Relaxed surfaces of ZrNb7 (P4/mmm)

Miller indices refer to the conventional cell with roughly a = 3.3 Å, c = 13.4 Å. A slab's termination, or an adsorbate's site, needn't be the most stable one. Unless it was free, the lattice is the bulk crystal's, which may come from another functional.

A (001) slab (7 Nb and 1 Zr atoms), relaxed in r2SCAN with the first 4 atoms held:
8
Lattice="3.3312 0 0 0 3.3312 0 0 0 26.543" pbc="T T F"
Nb 0 0 10.922
Nb 1.666 1.666 12.587
Nb 0 0 14.215
Nb 1.666 1.666 15.842
Zr 0 0 7.646
Nb 1.666 1.666 9.336
Nb 0 0 17.498
Nb 1.666 1.666 18.894

A (110) slab (35 Nb and 5 Zr atoms), relaxed in r2SCAN:
40
Lattice="4.7111 0 0 0 13.4295 0 0 0 24.4221" pbc="T T F"
Zr 0 0 7.44
Nb 2.356 1.966 7.628
Nb 0 3.458 7.623
Nb 2.356 5.129 7.649
Nb 2.356 8.3 7.649
Nb 0 9.971 7.623
Nb 2.356 11.464 7.628
Nb 0 6.715 7.652
Zr 2.356 0 9.77
Nb 0 1.793 9.754
Nb 0 11.636 9.754
Nb 2.356 3.415 9.876
Nb 0 5.065 9.896
Nb 2.356 6.715 9.901
Nb 0 8.364 9.896
Nb 2.356 10.015 9.876
Zr 0 0 12.211
Nb 2.356 1.855 12.211
Nb 0 3.364 12.211
Nb 2.356 5.043 12.211
Nb 0 6.715 12.211
Nb 2.356 8.386 12.211
Nb 0 10.066 12.211
Nb 2.356 11.574 12.211
Nb 2.356 3.415 14.546
Nb 0 5.065 14.526
Nb 2.356 6.715 14.521
Nb 0 8.364 14.526
Nb 2.356 10.015 14.546
Zr 2.356 0 14.652
Nb 0 1.793 14.668
Nb 0 11.636 14.668
Nb 2.356 1.966 16.794
Nb 0 3.458 16.799
Nb 2.356 5.129 16.773
Nb 0 6.715 16.77
Nb 2.356 8.3 16.773
Nb 0 9.971 16.799
Nb 2.356 11.464 16.794
Zr 0 0 16.982

A (104) slab (35 Nb and 5 Zr atoms), relaxed in r2SCAN:
40
Lattice="3.3312 0 0 0 18.9184 0 0 0 24.7516" pbc="T T F"
Nb 1.666 6.847 7.585
Zr 0 9.621 7.617
Nb 0 4.716 7.722
Nb 0 0.006 7.798
Nb 1.666 2.271 7.825
Nb 1.666 12.166 7.768
Nb 0 14.367 7.816
Nb 1.666 16.665 7.86
Nb 1.666 4.677 9.874
Zr 0 7.188 9.907
Nb 0 2.341 10.038
Nb 1.666 9.699 9.952
Nb 0 11.984 9.982
Nb 1.666 0.042 10.086
Nb 1.666 14.33 10.083
Nb 0 16.658 10.101
Nb 1.666 2.309 12.307
Nb 0 9.602 12.26
Nb 1.666 11.932 12.326
Zr 0 4.84 12.376
Nb 1.666 7.372 12.445
Nb 0 14.3 12.376
Nb 1.666 16.667 12.426
Nb 0 0.079 12.491
Nb 0 7.34 14.713
Nb 1.666 9.638 14.666
Nb 0 11.941 14.65
Nb 1.666 14.27 14.669
Zr 0 2.493 14.845
Nb 0 16.615 14.77
Nb 1.666 18.9 14.799
Nb 1.666 5.004 14.878
Nb 1.666 7.41 16.926
Nb 1.666 11.934 16.891
Nb 0 14.232 16.935
Nb 0 4.965 17.03
Nb 0 9.675 16.953
Nb 1.666 16.434 16.983
Zr 0 0.06 17.135
Nb 1.666 2.834 17.166

A (103) slab (28 Nb and 4 Zr atoms), relaxed in r2SCAN with the first 12 atoms held:
32
Lattice="3.3312 0 0 0 16.7399 0 0 0 25.2705" pbc="T T F"
Nb 0 1.409 10.879
Nb 1.666 15.849 11.244
Nb 0 13.519 11.586
Nb 1.666 11.293 12.006
Zr 0 8.785 12.216
Nb 1.666 6.277 12.426
Nb 0 4.051 12.845
Nb 1.666 1.721 13.187
Nb 0 16.161 13.552
Nb 1.666 13.86 13.916
Nb 0 11.531 14.259
Nb 1.666 9.304 14.678
Nb 0 7.811 7.814
Nb 1.666 5.593 7.998
Nb 0 3.331 8.317
Nb 1.666 1.102 8.673
Nb 0 15.537 9.029
Nb 1.666 13.364 9.353
Zr 0 10.926 9.512
Nb 1.666 8.313 9.764
Nb 0 5.985 10.214
Nb 1.666 3.668 10.568
Zr 0 6.819 14.89
Nb 1.666 4.334 15.185
Nb 0 2.041 15.502
Nb 1.666 16.353 15.819
Nb 0 14.146 16.173
Nb 1.666 11.892 16.446
Nb 0 9.52 16.851
Nb 1.666 7.411 17.188
Nb 1.666 2.349 17.482
Zr 0 4.796 17.508
